Relaxed structures from a DFT study of aniline adsorbed on bare AlN(10-10)

They can include metastable forms and reference structures, such as a clean host or a free molecule. Learned potentials proposed many of the starting structures, and made any amorphous part.

A slab (Al48C6H7N49), relaxed in r2SCAN+rVV10 with the first 48 atoms held:
110
Lattice="10.556 0 0 -4.6852 8.7729 0 0 0 30" pbc="T T F"
N 8.3 0.931 5.001
N 0.482 2.393 5
N 3.22 3.856 5
N 5.958 5.318 5
N -1.861 6.78 5
N 0.877 8.242 5
Al 1.306 0.851 5.201
Al 4.044 2.313 5.201
Al 6.782 3.775 5.202
Al -1.037 5.237 5.201
Al 1.701 6.699 5.201
Al 4.439 8.161 5.201
Al 6.656 0.716 5.763
N 3.024 0.928 5.84
Al -1.162 2.178 5.763
N 5.762 2.39 5.841
Al 1.576 3.64 5.763
N -2.057 3.853 5.841
Al 4.313 5.102 5.763
N 0.681 5.315 5.84
Al -3.505 6.564 5.763
N 3.419 6.777 5.84
Al -0.767 8.026 5.763
N -4.399 8.239 5.84
N 6.92 0.221 7.64
N -0.898 1.683 7.64
N 1.84 3.146 7.64
N 4.577 4.608 7.64
N -3.241 6.07 7.64
N -0.503 7.532 7.64
Al -0.009 0.019 7.68
Al 2.728 1.482 7.68
Al 5.466 2.944 7.681
Al -2.352 4.406 7.681
Al 0.386 5.868 7.68
Al 3.123 7.33 7.68
Al 5.277 0.003 8.512
N 1.644 0.218 8.535
Al 8.015 1.465 8.512
N 4.381 1.681 8.535
Al 0.197 2.927 8.512
N 7.119 3.143 8.536
Al 2.934 4.389 8.512
N -0.699 4.605 8.535
Al 5.673 5.851 8.512
N 2.038 6.067 8.535
Al -2.146 7.314 8.512
N 4.777 7.529 8.535
Al 1.365 0.74 10.342
N 8.297 0.956 10.328
Al 4.103 2.205 10.34
N 0.477 2.415 10.322
Al 6.841 3.659 10.348
N 3.205 3.873 10.321
Al -0.973 5.116 10.347
N 5.938 5.332 10.325
Al 1.767 6.58 10.346
N -1.872 6.795 10.319
Al 4.501 8.047 10.346
N 0.873 8.261 10.319
Al 6.643 0.751 11.171
N 3.018 0.949 11.209
Al -1.165 2.219 11.191
N 5.743 2.411 11.228
Al 1.557 3.678 11.203
N 8.483 3.873 11.22
Al 4.279 5.13 11.193
N 0.668 5.343 11.211
Al 7.028 6.597 11.165
N 3.408 6.806 11.221
Al -0.78 8.056 11.162
N -4.411 8.266 11.22
N 6.933 0.21 13.014
N -0.872 1.675 13.037
N 1.846 3.129 13.012
N 4.574 4.585 13.026
N 7.321 6.042 12.999
N -0.484 7.516 12.995
Al 2.736 1.453 13.053
Al 5.479 2.921 13.093
Al -2.328 4.373 13.092
Al 0.415 5.834 13.082
Al 3.132 7.292 13.095
Al -4.677 8.765 13.093
Al 5.215 0.118 13.64
Al 7.958 1.593 13.642
Al 5.601 5.973 13.623
Al -2.197 7.41 13.623
N 1.671 0.182 13.848
Al 0.151 3.053 13.755
Al 2.871 4.486 13.8
N 4.376 1.663 13.901
N 7.122 3.13 13.877
N -0.696 4.611 13.853
N 2.039 6.067 13.866
N 4.784 7.518 13.872
H 3.575 2.74 15.347
H 1.5 1.476 15.547
N 3.116 3.642 15.626
C 1.071 2.353 16.04
C 1.822 3.518 16.232
H 3.749 4.18 16.21
H 9.763 1.368 16.412
C -0.233 2.29 16.544
C 1.268 4.607 16.894
H 1.834 5.527 16.978
C -0.788 3.375 17.208
C -0.03 4.526 17.381
H 8.749 3.332 17.569
H -0.46 5.385 17.88

A slab (Al48C6H7N49), relaxed in r2SCAN+rVV10 with the first 48 atoms held:
110
Lattice="10.556 0 0 -4.6852 8.7729 0 0 0 30" pbc="T T F"
N 8.3 0.931 5.001
N 0.482 2.393 5
N 3.22 3.856 5
N 5.958 5.318 5
N -1.861 6.78 5
N 0.877 8.242 5
Al 1.306 0.851 5.201
Al 4.044 2.313 5.201
Al 6.782 3.775 5.202
Al -1.037 5.237 5.201
Al 1.701 6.699 5.201
Al 4.439 8.161 5.201
Al 6.656 0.716 5.763
N 3.024 0.928 5.84
Al -1.162 2.178 5.763
N 5.762 2.39 5.841
Al 1.576 3.64 5.763
N -2.057 3.853 5.841
Al 4.313 5.102 5.763
N 0.681 5.315 5.84
Al -3.505 6.564 5.763
N 3.419 6.777 5.84
Al -0.767 8.026 5.763
N -4.399 8.239 5.84
N 6.92 0.221 7.64
N -0.898 1.683 7.64
N 1.84 3.146 7.64
N 4.577 4.608 7.64
N -3.241 6.07 7.64
N -0.503 7.532 7.64
Al -0.009 0.019 7.68
Al 2.728 1.482 7.68
Al 5.466 2.944 7.681
Al -2.352 4.406 7.681
Al 0.386 5.868 7.68
Al 3.123 7.33 7.68
Al 5.277 0.003 8.512
N 1.644 0.218 8.535
Al 8.015 1.465 8.512
N 4.381 1.681 8.535
Al 0.197 2.927 8.512
N 7.119 3.143 8.536
Al 2.934 4.389 8.512
N -0.699 4.605 8.535
Al 5.673 5.851 8.512
N 2.038 6.067 8.535
Al -2.146 7.314 8.512
N 4.777 7.529 8.535
Al 1.365 0.741 10.34
N 8.297 0.955 10.324
Al 4.102 2.198 10.342
N 0.47 2.41 10.32
Al 6.846 3.654 10.346
N 3.197 3.87 10.325
Al -0.97 5.118 10.344
N 5.946 5.333 10.319
Al 1.763 6.581 10.348
N -1.865 6.798 10.318
Al 4.499 8.051 10.345
N 0.875 8.263 10.325
Al 6.652 0.754 11.185
N 3.01 0.946 11.22
Al -1.173 2.215 11.206
N 5.743 2.408 11.212
Al 1.539 3.666 11.199
N -2.067 3.879 11.207
Al 4.287 5.137 11.163
N 0.668 5.34 11.224
Al -3.521 6.597 11.16
N 3.405 6.805 11.221
Al -0.777 8.058 11.168
N -4.405 8.264 11.216
N 6.945 0.212 13.033
N -0.888 1.669 13.021
N 1.835 3.117 13.03
N 4.58 4.58 12.995
N -3.222 6.053 12.991
N -0.484 7.513 13.01
Al 2.752 1.457 13.074
Al 5.481 2.912 13.076
Al -2.321 4.373 13.069
Al 0.392 5.817 13.102
Al 3.142 7.303 13.102
Al 5.867 8.764 13.073
Al 5.223 0.123 13.644
Al 2.863 4.508 13.622
Al 5.617 5.953 13.617
Al -2.199 7.42 13.631
Al 7.964 1.596 13.724
Al 0.139 3.01 13.842
N 7.112 3.153 13.83
N 4.801 7.495 13.85
N 1.659 0.197 13.889
N 4.389 1.663 13.872
N -0.704 4.592 13.879
N 2.045 6.051 13.871
H 1.197 1.35 15.243
N 0.538 2.096 15.608
H 8.607 3.038 15.864
C -0.584 1.408 16.215
C 8.714 2.012 16.202
H 1.013 2.697 16.277
C 7.597 1.291 16.633
H 6.622 1.764 16.586
H -4.15 8.411 16.645
C 10.118 0.111 16.683
C 4.321 8.183 17.134
C 3.059 8.761 17.097
H 2.193 8.194 17.415
H 4.437 7.162 17.474

A slab (Al48C6H7N49), relaxed in r2SCAN+rVV10 with the first 48 atoms held:
110
Lattice="10.556 0 0 -4.6852 8.7729 0 0 0 30" pbc="T T F"
N 8.3 0.931 5.001
N 0.482 2.393 5
N 3.22 3.856 5
N 5.958 5.318 5
N -1.861 6.78 5
N 0.877 8.242 5
Al 1.306 0.851 5.201
Al 4.044 2.313 5.201
Al 6.782 3.775 5.202
Al -1.037 5.237 5.201
Al 1.701 6.699 5.201
Al 4.439 8.161 5.201
Al 6.656 0.716 5.763
N 3.024 0.928 5.84
Al -1.162 2.178 5.763
N 5.762 2.39 5.841
Al 1.576 3.64 5.763
N -2.057 3.853 5.841
Al 4.313 5.102 5.763
N 0.681 5.315 5.84
Al -3.505 6.564 5.763
N 3.419 6.777 5.84
Al -0.767 8.026 5.763
N -4.399 8.239 5.84
N 6.92 0.221 7.64
N -0.898 1.683 7.64
N 1.84 3.146 7.64
N 4.577 4.608 7.64
N -3.241 6.07 7.64
N -0.503 7.532 7.64
Al -0.009 0.019 7.68
Al 2.728 1.482 7.68
Al 5.466 2.944 7.681
Al -2.352 4.406 7.681
Al 0.386 5.868 7.68
Al 3.123 7.33 7.68
Al 5.277 0.003 8.512
N 1.644 0.218 8.535
Al 8.015 1.465 8.512
N 4.381 1.681 8.535
Al 0.197 2.927 8.512
N 7.119 3.143 8.536
Al 2.934 4.389 8.512
N -0.699 4.605 8.535
Al 5.673 5.851 8.512
N 2.038 6.067 8.535
Al -2.146 7.314 8.512
N 4.777 7.529 8.535
Al 1.373 0.731 10.342
N 8.287 0.946 10.319
Al 4.105 2.197 10.345
N 0.478 2.413 10.319
Al 6.84 3.664 10.345
N 3.221 3.881 10.328
Al -0.977 5.127 10.344
N 5.952 5.339 10.325
Al 1.763 6.584 10.344
N -1.875 6.796 10.325
Al 4.501 8.039 10.341
N 0.855 8.255 10.328
Al 6.627 0.749 11.166
N 3.015 0.95 11.217
Al -1.183 2.217 11.156
N 5.745 2.417 11.219
Al 1.564 3.682 11.166
N -2.07 3.879 11.21
Al 4.315 5.142 11.2
N 0.669 5.343 11.219
Al -3.518 6.59 11.211
N 3.406 6.796 11.217
Al -0.801 8.047 11.2
N -4.409 8.257 11.2
N 6.921 0.185 12.999
N -0.881 1.651 12.982
N 1.869 3.124 12.999
N -3.233 6.055 13.036
Al -4.673 8.751 13.037
Al 2.75 1.443 13.08
Al 5.483 2.915 13.095
Al -2.338 4.38 13.083
N 4.609 4.604 13.054
Al 0.4 5.838 13.095
Al 3.143 7.291 13.08
N -0.517 7.504 13.054
Al 5.208 0.117 13.644
Al 7.959 1.563 13.606
Al 0.147 3.028 13.606
Al 2.878 4.51 13.644
N 1.636 0.224 13.845
N 7.142 3.1 13.836
N -0.676 4.561 13.835
Al 5.639 5.964 13.812
Al -2.221 7.404 13.813
N 4.776 7.538 13.845
N 4.39 1.663 13.873
N 2.048 6.05 13.873
H 0.83 0.212 15.827
H 5.235 8.2 15.826
C 6.044 5.86 16.215
C -2.357 7.009 16.215
H 4.965 5.908 16.344
C -3.778 7.079 16.262
H -1.796 7.932 16.343
N -4.415 8.27 16.303
H 6.15 3.721 16.416
C 6.719 4.642 16.388
H -0.642 5.729 16.42
C -1.723 5.769 16.389
C -2.456 4.597 16.488
H 8.606 3.648 16.58
